Relaxed point defects in KCuZrS3 (Cmcm)

Each is one defect in a periodic cell, named by the atoms that it adds and removes. Nearby atoms may have rearranged, and its site needn't be the most stable one. Unless it was free, the lattice is the bulk crystal's, which may come from another functional.

One S vacancy (Cu10K10S29Zr10, charge +2), loosely relaxed in r2SCAN+rVV10:
59
Lattice="0 0 9.7688 -9.341 -6.9443 0 9.341 -6.9443 0" pbc="T T T"
Zr -5.717 -7.02 0.016
Zr 5.718 -7.017 0.016
S -3.675 -8.624 0.483
S 3.675 -8.623 0.482
S -1.846 -1.751 0.517
S 1.847 -1.752 0.517
S 0.001 -13.024 2.427
Cu -7.48 -7.461 2.435
Cu -3.791 -7.486 2.441
Cu 3.792 -7.487 2.441
Cu 7.481 -7.46 2.436
S -5.621 -6.09 2.426
S -1.911 -6.116 2.422
S 1.913 -6.116 2.42
S 5.62 -6.089 2.426
K -1.894 -10.523 2.51
K 1.896 -10.523 2.512
K -3.751 -3.555 2.467
K 0.001 -3.581 2.48
K 3.75 -3.555 2.468
Cu 0.001 -7.144 2.76
S -3.742 -8.678 4.379
S 0 -8.678 4.359
S 3.745 -8.679 4.378
S -1.863 -1.732 4.357
S 1.865 -1.735 4.354
Zr -5.635 -6.975 4.873
Zr 5.633 -6.974 4.873
Zr 0.003 -0.017 4.871
Zr -1.908 -6.976 4.96
Zr 1.91 -6.976 4.961
S -1.865 -12.197 5.382
S 1.866 -12.194 5.384
S -3.735 -5.256 5.376
S -0.001 -5.27 5.387
S 3.736 -5.254 5.378
K 0.001 -10.363 7.193
K -3.715 -10.32 7.224
K 3.716 -10.319 7.223
S -5.617 -7.821 7.326
S 5.617 -7.82 7.325
Cu -7.477 -6.441 7.324
Cu -3.762 -6.429 7.305
Cu 0 -6.447 7.329
Cu 3.762 -6.428 7.306
Cu 7.479 -6.442 7.323
K -1.849 -3.383 7.252
K 1.851 -3.383 7.252
S 0.001 -0.873 7.324
S -1.88 -7.808 7.41
S 1.881 -7.807 7.414
S -1.867 -12.172 9.245
S 1.869 -12.171 9.246
S -3.858 -5.133 9.2
S 3.854 -5.135 9.203
S 0.003 -5.333 9.32
Zr 0.001 -13.87 9.746
Zr -2.129 -6.691 9.723
Zr 2.131 -6.69 9.725

One Cu vacancy (Cu9K10S30Zr10, charge -1), relaxed in r2SCAN+rVV10:
59
Lattice="0 0 9.7688 -9.341 -6.9443 0 9.341 -6.9443 0" pbc="T T T"
Zr -0.001 -13.884 0
Zr -1.828 -6.98 0.036
Zr 1.83 -6.98 0.037
S -3.761 -8.662 0.512
S 3.767 -8.663 0.511
S 0 -8.637 0.506
S -1.863 -1.709 0.515
S 1.864 -1.707 0.514
S 0 -13.002 2.441
K -1.84 -10.434 2.44
K 1.843 -10.433 2.439
Cu -7.478 -7.447 2.441
Cu -3.74 -7.445 2.441
Cu 3.744 -7.443 2.441
Cu 7.48 -7.448 2.441
S -5.617 -6.059 2.439
S -1.872 -6.107 2.438
S 1.869 -6.107 2.441
S 5.618 -6.061 2.439
K -3.714 -3.575 2.442
K 0 -3.608 2.442
K 3.718 -3.574 2.441
S -3.761 -8.665 4.369
S 3.763 -8.664 4.368
S 0.004 -8.637 4.376
S -1.86 -1.71 4.367
S 1.863 -1.708 4.368
Zr -1.831 -6.978 4.832
Zr 1.835 -6.978 4.836
Zr 0 -13.885 4.88
Zr -5.589 -6.932 4.883
Zr 5.594 -6.935 4.88
S -1.865 -12.17 5.399
S 1.865 -12.171 5.4
S -3.731 -5.233 5.391
S 0.004 -5.236 5.39
S 3.731 -5.236 5.39
K -3.736 -10.335 7.324
K 0.002 -10.285 7.324
K 3.738 -10.335 7.324
S -5.607 -7.816 7.325
S -1.874 -7.806 7.324
S 1.877 -7.806 7.321
S 5.611 -7.816 7.325
Cu -7.477 -6.439 7.325
Cu -3.744 -6.437 7.326
Cu 0.002 -6.438 7.326
Cu 3.746 -6.438 7.325
Cu 7.479 -6.437 7.324
K -1.869 -3.404 7.321
K 1.873 -3.404 7.322
S 0 -0.876 7.325
S -1.863 -12.17 9.248
S 1.865 -12.172 9.249
S -3.728 -5.236 9.259
S 0.001 -5.23 9.256
S 3.732 -5.238 9.259
Zr -5.59 -6.932 9.767
Zr 5.595 -6.933 9.765

One Zr vacancy (Cu10K10S30Zr9, charge -4), relaxed in r2SCAN+rVV10:
59
Lattice="0 0 9.7688 -9.341 -6.9443 0 9.341 -6.9443 0" pbc="T T T"
Zr -5.769 -6.945 -0.001
Zr -1.921 -6.946 0
Zr 1.917 -6.942 0
Zr 5.766 -6.943 0
S -3.673 -8.658 0.54
S 3.669 -8.655 0.541
S 0 -8.646 0.53
S -2.065 -1.806 0.57
S 2.061 -1.807 0.57
K -1.829 -10.598 2.346
K 1.827 -10.598 2.347
K -0.002 -3.422 2.277
Cu -7.457 -7.456 2.438
Cu 7.462 -7.453 2.438
Cu -3.672 -7.423 2.445
Cu -0.001 -7.444 2.449
Cu 3.67 -7.418 2.445
K -3.785 -3.547 2.448
S 0.001 -13.079 2.504
S -5.578 -6.074 2.463
S 5.576 -6.073 2.463
S -1.841 -6.025 2.453
S 1.835 -6.023 2.454
K 3.78 -3.548 2.452
S -3.704 -8.665 4.354
S -0.002 -8.667 4.359
S 3.7 -8.663 4.352
S -1.916 -1.738 4.378
S 1.911 -1.738 4.378
Zr -5.646 -6.944 4.884
Zr -1.877 -6.944 4.884
Zr 1.869 -6.943 4.884
Zr 5.639 -6.943 4.884
Zr 9.336 -6.944 4.884
S -1.917 -12.149 5.391
S 1.912 -12.149 5.389
S -3.704 -5.224 5.415
S -0.004 -5.22 5.409
S 3.698 -5.223 5.415
K -3.784 -10.341 7.317
K 3.781 -10.34 7.319
S -1.839 -7.864 7.314
S 1.838 -7.862 7.315
S -5.577 -7.815 7.305
S 5.575 -7.814 7.305
Cu -3.671 -6.467 7.323
Cu 3.673 -6.465 7.323
Cu -7.453 -6.431 7.33
Cu 0 -6.444 7.32
Cu 7.461 -6.434 7.331
S 0.001 -0.807 7.267
K -1.828 -3.289 7.422
K 1.825 -3.29 7.422
K 0 -10.466 7.491
S -2.065 -12.079 9.196
S 2.062 -12.081 9.199
S -3.672 -5.232 9.228
S -0.003 -5.242 9.238
S 3.669 -5.229 9.228

One Zr vacancy (Cu10K10S30Zr9, charge -3, atomic moments summing to 0.8 μB), relaxed in r2SCAN+rVV10:
59
Lattice="0 0 9.7688 -9.341 -6.9443 0 9.341 -6.9443 0" pbc="T T T"
Zr -5.765 -6.944 0
Zr -1.921 -6.945 0
Zr 1.918 -6.942 0
Zr 5.762 -6.943 0
S -3.684 -8.656 0.543
S 3.679 -8.653 0.543
S -0.001 -8.642 0.527
S -2.054 -1.805 0.566
S 2.052 -1.806 0.567
K -1.823 -10.582 2.348
K 1.821 -10.58 2.35
K -0.002 -3.435 2.282
Cu -7.465 -7.454 2.425
Cu 7.468 -7.451 2.424
Cu -3.685 -7.415 2.446
Cu -0.001 -7.441 2.447
Cu 3.681 -7.412 2.445
K -3.785 -3.551 2.445
K 3.781 -3.551 2.449
S 0.001 -13.093 2.488
S -5.594 -6.073 2.464
S 5.591 -6.073 2.463
S -1.846 -6.03 2.454
S 1.841 -6.028 2.453
S -3.709 -8.663 4.353
S -0.001 -8.665 4.36
S 3.706 -8.662 4.352
S -1.908 -1.731 4.376
S 1.905 -1.732 4.377
Zr -5.633 -6.944 4.884
Zr -1.872 -6.944 4.884
Zr 1.867 -6.943 4.884
Zr 5.626 -6.944 4.884
Zr 9.337 -6.944 4.883
S -1.909 -12.156 5.391
S 1.905 -12.156 5.392
S -3.709 -5.225 5.416
S -0.002 -5.222 5.408
S 3.705 -5.224 5.415
K -3.785 -10.336 7.319
K 3.782 -10.336 7.321
S -1.845 -7.859 7.315
S 1.843 -7.858 7.315
S -5.594 -7.815 7.306
S 5.592 -7.814 7.304
Cu -3.684 -6.473 7.323
Cu 3.683 -6.472 7.323
Cu -7.465 -6.435 7.345
Cu -0.001 -6.447 7.321
Cu 7.465 -6.434 7.343
S -0.001 -0.793 7.28
K -1.824 -3.306 7.42
K 1.82 -3.307 7.42
K 0 -10.453 7.486
S -2.054 -12.08 9.2
S 2.052 -12.083 9.203
S -3.684 -5.234 9.226
S -0.003 -5.245 9.241
S 3.68 -5.231 9.225

One interstitial S atom (Cu10K10S31Zr10, charge -2), relaxed in r2SCAN+rVV10:
61
Lattice="0 0 9.7688 -9.341 -6.9443 0 9.341 -6.9443 0" pbc="T T T"
Zr 0.004 -13.76 0.021
Zr -5.617 -6.822 0.025
Zr 1.874 -6.524 0.032
Zr -1.878 -7.087 0.052
Zr 5.614 -7.097 0.051
S 1.894 -4.121 0.301
S -3.894 -8.678 0.525
S 0.05 -8.611 0.525
S 3.681 -8.614 0.524
S -1.709 -1.738 0.524
S 1.862 -1.393 0.631
K -1.942 -10.461 2.351
K 1.864 -10.437 2.386
Cu -3.821 -7.462 2.443
Cu 7.559 -7.468 2.443
K -3.667 -3.517 2.352
S -0.05 -12.888 2.5
Cu -0.085 -7.519 2.507
Cu 3.818 -7.519 2.504
S -1.903 -6.127 2.47
S 5.64 -6.133 2.469
S -5.559 -5.942 2.501
Cu -7.473 -7.216 2.554
S 1.867 -6.255 2.593
K 0.008 -3.616 2.578
K 3.739 -3.617 2.599
S -0.042 -8.776 4.414
S 3.775 -8.777 4.411
S -3.808 -8.668 4.37
S -1.796 -1.729 4.37
S 1.868 -1.65 4.361
Zr 0.004 -13.827 4.918
Zr 1.868 -7.081 4.949
Zr -1.882 -7.03 4.911
Zr 5.619 -7.034 4.91
Zr -5.611 -6.881 4.92
S -1.909 -12.182 5.415
S 1.866 -12.099 5.408
S -0.002 -5.321 5.383
S 3.738 -5.324 5.384
S -3.699 -5.236 5.416
K 1.867 -3.4 7.139
K -3.778 -10.343 7.234
Cu -0.079 -6.61 7.232
Cu 3.817 -6.615 7.23
K -1.824 -3.405 7.238
S -1.961 -7.94 7.305
S 5.699 -7.946 7.302
S -5.644 -7.773 7.348
Cu -7.473 -6.35 7.33
Cu -3.743 -6.443 7.34
Cu 7.478 -6.444 7.338
S 0.038 -0.828 7.347
K -0.017 -10.325 7.368
K 3.753 -10.326 7.368
S 1.868 -7.823 7.424
S -0.394 -5.34 9.047
S 4.145 -5.346 9.039
S -1.868 -12.138 9.238
S 1.868 -12.025 9.22
S -3.741 -5.197 9.241

One interstitial K atom (Cu10K11S30Zr10, charge +1), relaxed in r2SCAN+rVV10:
61
Lattice="0 0 9.7688 -9.341 -6.9443 0 9.341 -6.9443 0" pbc="T T T"
S 3.735 -8.759 0.525
S -0.069 -8.654 0.506
S -3.707 -8.492 0.458
S -1.802 -1.708 0.506
S 1.836 -1.547 0.458
K 3.736 -3.628 1.038
S -0.042 -12.942 2.413
K -1.916 -10.452 2.406
K 1.823 -10.485 2.406
Cu 3.734 -7.478 2.412
Cu 0.008 -7.427 2.42
Cu 7.462 -7.424 2.42
Cu -7.474 -7.346 2.421
Cu -3.737 -7.346 2.421
S 1.913 -6.069 2.408
S 5.555 -6.069 2.408
S -5.606 -5.974 2.416
S -1.828 -6 2.413
K -3.694 -3.539 2.406
K 0.044 -3.506 2.404
K 3.73 -3.634 3.75
S 3.735 -8.762 4.294
S -0.07 -8.665 4.319
S -1.8 -1.719 4.319
S -3.71 -8.506 4.373
S 1.836 -1.56 4.374
Zr -0.04 -13.775 4.862
Zr 1.86 -7.097 4.866
Zr 5.609 -7.097 4.866
Zr -5.607 -6.767 4.879
Zr -1.832 -6.834 4.861
S -1.992 -12.178 5.368
S 1.83 -12.065 5.373
S 0.119 -5.235 5.367
S -3.702 -5.123 5.372
S 3.735 -5.536 5.657
K -0.156 -10.378 7.285
K 3.735 -10.36 7.288
K -3.73 -10.279 7.28
S 1.727 -8.039 7.293
S 5.742 -8.039 7.294
S -5.606 -7.707 7.301
S -1.881 -7.724 7.297
Cu 3.735 -7.013 7.29
Cu 0.048 -6.44 7.297
Cu 7.418 -6.439 7.299
Cu -7.477 -6.331 7.305
Cu -3.734 -6.332 7.305
K -1.717 -3.433 7.284
K 1.856 -3.335 7.281
S 0.009 -0.778 7.297
S 3.735 -5.539 8.923
S -1.995 -12.171 9.219
S 1.831 -12.055 9.223
S 0.121 -5.228 9.218
S -3.702 -5.111 9.223
Zr -0.041 -13.767 9.726
Zr 1.862 -7.091 9.736
Zr 5.607 -7.091 9.736
Zr -5.606 -6.758 9.73
Zr -1.831 -6.824 9.726

One interstitial Cu atom (Cu11K10S30Zr10, charge +1), relaxed in r2SCAN+rVV10:
61
Lattice="0 0 9.7688 -9.341 -6.9443 0 9.341 -6.9443 0" pbc="T T T"
Zr -5.574 -6.982 0
Zr -1.878 -6.964 0.03
Zr 5.616 -6.965 0.03
Zr -0.029 -0.038 0
Cu 1.869 -4.097 0.169
S -3.699 -8.688 0.534
S 0.008 -8.66 0.532
S 3.729 -8.658 0.533
S 1.869 -1.857 0.514
S -1.903 -1.744 0.534
S 0.022 -13.083 2.438
Cu -7.473 -7.544 2.423
Cu 0.022 -7.419 2.443
Cu 3.706 -7.415 2.443
S -5.626 -6.138 2.438
S -1.871 -6.068 2.446
S 5.607 -6.068 2.446
S 1.865 -5.997 2.413
K -1.817 -10.523 2.474
K 1.868 -10.526 2.472
Cu -3.716 -7.462 2.454
Cu 7.451 -7.462 2.455
K -3.788 -3.577 2.473
K -0.106 -3.53 2.646
K 3.841 -3.531 2.646
S -3.703 -8.648 4.399
S 0.016 -8.63 4.369
S 3.72 -8.627 4.369
S -1.9 -1.703 4.4
S 1.868 -1.718 4.378
Zr -5.596 -6.947 4.903
Zr -1.866 -6.933 4.894
Zr 1.867 -6.916 4.867
Zr 5.603 -6.932 4.894
Zr 9.334 -6.946 4.903
S -1.854 -12.172 5.405
S 1.868 -12.191 5.41
S -3.75 -5.228 5.404
S -0.014 -5.21 5.394
S 3.749 -5.211 5.393
K 1.869 -3.325 7.002
K -3.69 -10.322 7.337
K 0.014 -10.339 7.344
K 3.723 -10.338 7.345
S -5.589 -7.842 7.332
S -1.834 -7.778 7.345
S 1.87 -7.785 7.317
S 5.571 -7.778 7.345
Cu -7.472 -6.474 7.33
Cu -3.74 -6.441 7.328
Cu 0.026 -6.388 7.332
Cu 3.715 -6.387 7.332
Cu 7.476 -6.441 7.329
K -1.913 -3.379 7.336
S -0.015 -0.897 7.333
S 1.867 -12.257 9.28
S -1.852 -12.207 9.274
S -3.753 -5.262 9.274
S -0.003 -5.172 9.262
S 3.741 -5.173 9.262
Zr 1.869 -7.002 9.759

One interstitial Zr atom (Cu10K10S30Zr11, charge +4), loosely relaxed in r2SCAN+rVV10:
61
Lattice="0 0 9.7688 -9.341 -6.9443 0 9.341 -6.9443 0" pbc="T T T"
Zr -2.007 -7.074 0.028
Zr 5.743 -7.072 0.027
S -3.788 -8.689 0.549
Zr 1.868 -4.248 0.494
S -1.816 -1.743 0.549
S -0.036 -8.744 0.552
S 3.774 -8.743 0.551
S 1.868 -1.798 0.576
S 1.867 -5.962 2.283
S 0.001 -13.05 2.437
Cu -0.009 -7.441 2.421
Cu 3.748 -7.44 2.42
S -5.605 -6.107 2.437
S -1.854 -6.078 2.393
S 5.591 -6.077 2.393
K -1.838 -10.53 2.523
Cu -3.709 -7.454 2.466
Cu 7.447 -7.453 2.466
Cu -7.473 -7.438 2.452
K -3.765 -3.586 2.524
K 1.869 -10.563 2.562
K -0.241 -3.483 2.906
K 3.977 -3.483 2.908
S 0.029 -8.617 4.339
S 3.709 -8.615 4.338
S -3.687 -8.594 4.439
S 1.868 -1.659 4.374
S -1.917 -1.649 4.439
Zr -0.002 -13.828 4.92
Zr 1.868 -6.96 4.912
Zr -5.603 -6.885 4.92
Zr -1.871 -6.91 4.874
Zr 5.608 -6.908 4.872
S -1.889 -12.144 5.41
S 1.868 -12.147 5.43
S -3.715 -5.201 5.41
S 0.031 -5.235 5.407
S 3.704 -5.235 5.408
K 1.868 -3.271 6.922
K -0.031 -10.356 7.272
K 3.769 -10.356 7.271
K -3.713 -10.288 7.28
S 1.868 -7.877 7.282
S -1.843 -7.784 7.34
S 5.58 -7.783 7.339
Cu 0.044 -6.496 7.277
Cu 3.691 -6.496 7.278
Cu -3.728 -6.427 7.332
Cu 7.464 -6.426 7.332
K -1.892 -3.342 7.282
S -5.601 -7.79 7.363
Cu -7.472 -6.426 7.358
S -0.003 -0.845 7.363
S 0.027 -5.214 9.138
S 3.71 -5.213 9.139
S -1.913 -12.171 9.268
S 1.868 -12.142 9.276
S -3.692 -5.228 9.268
Zr -0.035 -13.766 9.739
Zr 1.868 -7.359 9.706
Zr -5.571 -6.822 9.738

One interstitial Zr atom (Cu10K10S30Zr11, charge +3, atomic moments summing to 0.7 μB), relaxed in r2SCAN+rVV10:
61
Lattice="0 0 9.7688 -9.341 -6.9443 0 9.341 -6.9443 0" pbc="T T T"
Zr -1.952 -7.065 0.029
Zr 5.689 -7.069 0.029
S -3.764 -8.696 0.55
S -0.03 -8.741 0.541
S 3.763 -8.737 0.542
Zr 1.873 -4.293 0.503
S -1.839 -1.75 0.55
S 1.866 -1.805 0.567
S 1.868 -5.948 2.335
S 0.003 -13.053 2.439
Cu -0.017 -7.448 2.41
Cu 3.753 -7.448 2.412
S -5.607 -6.109 2.439
S -1.857 -6.068 2.401
S 5.593 -6.069 2.401
K -1.829 -10.527 2.5
K 1.869 -10.547 2.507
Cu -3.709 -7.454 2.46
Cu 7.446 -7.453 2.461
Cu -7.473 -7.445 2.453
K -3.777 -3.58 2.499
K -0.236 -3.478 2.896
K 3.973 -3.478 2.9
S 0.027 -8.616 4.335
S 3.71 -8.616 4.336
S -3.687 -8.595 4.433
S -1.917 -1.651 4.433
S 1.868 -1.664 4.378
Zr -0.004 -13.83 4.917
Zr 1.868 -6.958 4.929
Zr -5.602 -6.885 4.917
Zr -1.864 -6.91 4.876
Zr 5.6 -6.91 4.876
S -1.883 -12.142 5.41
S 1.868 -12.144 5.426
S -3.722 -5.197 5.409
S 0.023 -5.227 5.411
S 3.714 -5.227 5.412
K 1.869 -3.275 6.937
K -3.698 -10.293 7.291
K -0.017 -10.348 7.307
K 3.755 -10.348 7.308
S 1.868 -7.875 7.283
S -1.849 -7.788 7.331
S 5.586 -7.789 7.331
Cu 0.041 -6.497 7.278
Cu 3.695 -6.499 7.28
Cu -7.473 -6.431 7.35
Cu -3.733 -6.428 7.329
Cu 7.469 -6.428 7.33
K -1.904 -3.349 7.292
S -5.599 -7.801 7.352
S -0.006 -0.856 7.352
S -0.027 -5.202 9.138
S 3.767 -5.198 9.135
S -1.894 -12.184 9.269
S 1.869 -12.17 9.278
S -3.713 -5.238 9.269
Zr -0.041 -13.799 9.743
Zr 1.863 -7.233 9.725
Zr -5.559 -6.859 9.745

S in place of one K atom (Cu10K9S31Zr10, charge +1), loosely relaxed in r2SCAN+rVV10:
60
Lattice="0 0 9.7688 -9.341 -6.9443 0 9.341 -6.9443 0" pbc="T T T"
Zr -0.002 -0.025 0.011
S 0.001 -8.663 0.473
S -3.687 -8.607 0.538
S 3.692 -8.601 0.536
S -1.889 -1.683 0.504
S 1.891 -1.679 0.502
S 0 -13.012 2.433
K -1.866 -10.493 2.437
K 1.868 -10.492 2.437
Cu -4.038 -7.558 2.438
Cu -0.005 -7.643 2.44
Cu 4.053 -7.561 2.437
Cu -7.474 -7.442 2.439
Cu 7.474 -7.445 2.439
S -5.611 -6.002 2.439
S 5.615 -5.999 2.438
S -1.617 -5.853 2.437
S 1.608 -5.843 2.437
S -0.006 -4.511 2.439
K -3.646 -3.523 2.435
K 3.647 -3.521 2.435
S -3.687 -8.611 4.337
S 3.695 -8.603 4.338
S -0.001 -8.664 4.404
S -1.896 -1.686 4.373
S 1.897 -1.679 4.375
Zr -5.627 -6.902 4.891
Zr 5.638 -6.9 4.89
Zr -0.004 -0.023 4.862
Zr -1.859 -6.943 4.984
Zr 1.856 -6.94 4.983
S -1.87 -12.151 5.404
S 1.873 -12.155 5.402
S -3.693 -5.216 5.393
S 3.699 -5.217 5.391
S -0.002 -5.266 5.469
K -3.769 -10.356 7.318
K 0.001 -10.383 7.316
K 3.775 -10.354 7.318
S -1.887 -7.873 7.32
S 1.89 -7.871 7.322
S -5.582 -7.791 7.323
S 5.586 -7.789 7.322
Cu 0.002 -6.51 7.322
Cu -7.461 -6.43 7.323
Cu -3.709 -6.417 7.323
Cu 3.71 -6.417 7.322
Cu 7.465 -6.429 7.324
K -1.862 -3.335 7.318
K 1.865 -3.337 7.316
S 0.002 -0.853 7.324
S -1.863 -12.151 9.242
S 1.866 -12.154 9.241
S 0 -5.264 9.174
S -3.693 -5.215 9.25
S 3.698 -5.216 9.251
Zr -1.857 -6.943 9.659
Zr 1.854 -6.939 9.661
Zr -5.631 -6.899 9.754
Zr 5.638 -6.898 9.753

S in place of one K atom (Cu10K9S31Zr10, charge -1), relaxed in r2SCAN+rVV10:
60
Lattice="0 0 9.7688 -9.341 -6.9443 0 9.341 -6.9443 0" pbc="T T T"
Zr 1.878 -6.975 0.003
Zr -5.618 -6.912 0.004
Zr 5.62 -6.933 0.007
Zr 9.333 -6.941 0.012
S 0.019 -8.731 0.485
S 3.775 -8.67 0.506
S 1.882 -1.671 0.501
S -1.858 -1.642 0.488
S -3.723 -8.626 0.563
S 0.005 -12.991 2.443
K -1.9 -10.504 2.445
K 1.881 -10.489 2.443
Cu 0.068 -7.593 2.443
Cu 3.734 -7.469 2.443
Cu -7.481 -7.448 2.443
Cu -3.816 -7.391 2.443
Cu 7.48 -7.439 2.443
S 1.846 -6.156 2.442
S -1.683 -6.09 2.437
S 5.591 -6.051 2.443
S -5.616 -6.025 2.444
S -0.944 -4.199 2.445
K 3.503 -3.589 2.443
K -3.78 -3.494 2.445
S -3.721 -8.625 4.324
S 0.018 -8.728 4.402
S 3.774 -8.671 4.38
S 1.881 -1.673 4.385
S -1.86 -1.643 4.399
Zr -1.824 -6.983 4.937
Zr 1.879 -6.977 4.879
Zr -5.617 -6.917 4.893
Zr 5.621 -6.931 4.883
Zr 9.333 -6.942 4.873
S -1.863 -12.142 5.41
S 1.892 -12.145 5.407
S 0.026 -5.305 5.439
S -3.681 -5.241 5.399
S 3.718 -5.227 5.399
K -3.762 -10.362 7.329
K 0.028 -10.361 7.326
K 3.794 -10.349 7.325
S -1.88 -7.895 7.321
S 1.924 -7.887 7.327
S -5.592 -7.813 7.328
S 5.616 -7.805 7.327
Cu 0.028 -6.556 7.327
Cu -7.447 -6.423 7.326
Cu -3.713 -6.45 7.326
Cu 3.732 -6.439 7.326
Cu 7.478 -6.426 7.326
K -1.827 -3.391 7.326
K 1.862 -3.39 7.325
S 0.014 -0.848 7.327
S -1.861 -12.144 9.243
S 1.894 -12.145 9.244
S 0.024 -5.308 9.215
S -3.68 -5.244 9.254
S 3.717 -5.228 9.252
Zr -1.825 -6.994 9.704

S in place of one K atom (Cu10K9S31Zr10, charge -3), loosely relaxed in r2SCAN+rVV10:
60
Lattice="0 0 9.7688 -9.341 -6.9443 0 9.341 -6.9443 0" pbc="T T T"
Zr 0.002 -13.725 0.001
Zr -1.872 -7.023 0.003
Zr 1.874 -7.024 0.009
Zr -5.638 -6.945 0.017
Zr 5.64 -6.94 0.016
S 0.001 -8.776 0.477
S -3.831 -8.712 0.489
S 3.836 -8.706 0.492
S -1.787 -1.562 0.494
S 1.783 -1.56 0.496
S 0.001 -12.857 2.443
K -1.983 -10.48 2.43
K 1.986 -10.48 2.43
Cu -3.741 -7.552 2.44
Cu -0.001 -7.646 2.439
Cu 3.726 -7.542 2.44
Cu -7.484 -7.333 2.44
Cu 7.483 -7.336 2.439
S -1.825 -6.247 2.435
S 1.812 -6.23 2.436
S -5.536 -6.034 2.437
S 5.537 -6.033 2.437
K -3.227 -3.564 2.442
K 3.263 -3.56 2.442
S 0.039 -3.678 2.464
S 0.001 -8.787 4.394
S -3.831 -8.723 4.383
S 3.837 -8.718 4.379
S -1.783 -1.56 4.385
S 1.778 -1.559 4.383
Zr 1.877 -7.035 4.849
Zr 0.003 -13.729 4.904
Zr -1.876 -7.033 4.855
Zr -5.641 -6.946 4.863
Zr 5.642 -6.94 4.865
S -1.925 -12.056 5.408
S 1.927 -12.056 5.408
S 0 -5.359 5.378
S -3.684 -5.259 5.395
S 3.683 -5.259 5.394
K -3.839 -10.346 7.321
K 0.002 -10.336 7.319
K 3.839 -10.344 7.323
S -1.909 -7.916 7.321
S 1.909 -7.912 7.321
S -5.65 -7.792 7.323
S 5.651 -7.789 7.322
Cu -0.002 -6.572 7.325
Cu -3.716 -6.469 7.322
Cu 3.718 -6.468 7.323
Cu -7.458 -6.337 7.322
Cu 7.459 -6.335 7.322
K -1.801 -3.412 7.306
K 1.799 -3.415 7.307
S 0 -0.752 7.326
S -1.924 -12.055 9.234
S 1.925 -12.058 9.235
S -3.686 -5.252 9.243
S 3.685 -5.251 9.245
S -0.001 -5.34 9.25

S in place of one K atom (Cu10K9S31Zr10, charge -2, atomic moments summing to 0.6 μB), loosely relaxed in r2SCAN+rVV10:
60
Lattice="0 0 9.7688 -9.341 -6.9443 0 9.341 -6.9443 0" pbc="T T T"
Zr 0.007 -13.759 0.002
Zr -5.616 -6.924 0.013
Zr 5.614 -6.915 0.012
S 0.003 -8.777 0.473
S -3.821 -8.704 0.489
S 3.815 -8.69 0.499
S -1.826 -1.559 0.487
S 1.823 -1.56 0.486
S 0.003 -12.877 2.439
K -1.973 -10.484 2.429
K 1.984 -10.487 2.429
Cu 0.002 -7.658 2.44
Cu -3.756 -7.55 2.442
Cu 3.743 -7.516 2.442
Cu -7.475 -7.342 2.44
Cu 7.476 -7.339 2.44
S -1.828 -6.265 2.435
S 1.808 -6.235 2.436
S -5.533 -6.03 2.439
S 5.54 -6.019 2.439
K -3.258 -3.584 2.431
K 3.305 -3.574 2.433
S 0.065 -3.643 2.452
S 0.003 -8.787 4.4
S -3.819 -8.714 4.39
S 3.816 -8.7 4.379
S -1.844 -1.569 4.39
S 1.841 -1.568 4.391
Zr 0.006 -13.772 4.884
Zr -1.86 -7.03 4.867
Zr 1.858 -7.024 4.865
Zr -5.605 -6.921 4.874
Zr 5.602 -6.913 4.874
S -1.909 -12.083 5.396
S 1.908 -12.079 5.397
S -0.005 -5.351 5.402
S -3.673 -5.253 5.397
S 3.67 -5.247 5.397
K -3.83 -10.348 7.323
K 0 -10.338 7.323
K 3.829 -10.345 7.323
S -1.908 -7.919 7.321
S 1.908 -7.913 7.322
S -5.638 -7.782 7.323
S 5.635 -7.78 7.322
Cu -0.002 -6.578 7.321
Cu -3.71 -6.466 7.322
Cu 3.711 -6.461 7.323
Cu -7.461 -6.344 7.322
Cu 7.459 -6.346 7.322
K -1.812 -3.395 7.317
K 1.806 -3.397 7.317
S 0 -0.762 7.321
S -1.91 -12.075 9.242
S 1.91 -12.071 9.241
S -3.676 -5.251 9.244
S -0.006 -5.346 9.23
S 3.673 -5.245 9.244
Zr -1.864 -7.027 9.764
Zr 1.861 -7.019 9.765

S in place of one Cu atom (Cu9K10S31Zr10, charge +3), loosely relaxed in r2SCAN+rVV10:
60
Lattice="0 0 9.7688 -9.341 -6.9443 0 9.341 -6.9443 0" pbc="T T T"
Zr -5.721 -7.013 0.008
Zr 5.717 -7.014 0.007
S 3.722 -8.652 0.461
S -3.716 -8.649 0.465
S -1.845 -1.766 0.512
S 1.842 -1.771 0.513
S 0.018 -8.521 0.812
S -0.004 -13.041 2.44
K -1.931 -10.575 2.439
K 1.933 -10.585 2.44
Cu -7.519 -7.51 2.442
Cu -3.863 -7.537 2.441
Cu 3.873 -7.545 2.441
Cu 7.508 -7.506 2.441
S 0.036 -7.255 2.447
S -5.668 -6.131 2.441
S -2.161 -6.067 2.439
S 2.134 -6.121 2.44
S 5.656 -6.124 2.44
K -0.007 -3.614 2.438
K -3.815 -3.505 2.44
K 3.8 -3.507 2.44
S 0.02 -8.531 4.075
S -3.72 -8.654 4.416
S 3.725 -8.657 4.42
S -1.847 -1.768 4.37
S 1.843 -1.771 4.372
Zr -5.718 -7.014 4.873
Zr 5.716 -7.015 4.872
Zr 0.001 -0.006 4.891
Zr -2.07 -6.807 4.971
Zr 2.071 -6.814 5.004
S 0.006 -5.286 5.337
S -1.861 -12.18 5.392
S 1.858 -12.178 5.391
S -3.817 -5.194 5.419
S 3.82 -5.187 5.417
K -0.003 -10.423 7.317
K -3.713 -10.315 7.326
K 3.723 -10.33 7.326
S -5.626 -7.822 7.325
S -1.861 -7.811 7.327
S 1.869 -7.828 7.327
S 5.623 -7.819 7.324
Cu -7.478 -6.436 7.325
Cu -3.758 -6.435 7.326
Cu 0.007 -6.428 7.325
Cu 3.765 -6.427 7.325
Cu 7.479 -6.439 7.325
K -1.839 -3.372 7.323
K 1.84 -3.369 7.321
S 0.001 -0.866 7.326
S -3.813 -5.196 9.233
S 3.814 -5.19 9.233
S -1.857 -12.179 9.256
S 1.854 -12.176 9.257
S 0.006 -5.28 9.31
Zr 2.066 -6.814 9.648
Zr -2.066 -6.804 9.68
Zr 0.003 -0.005 9.762
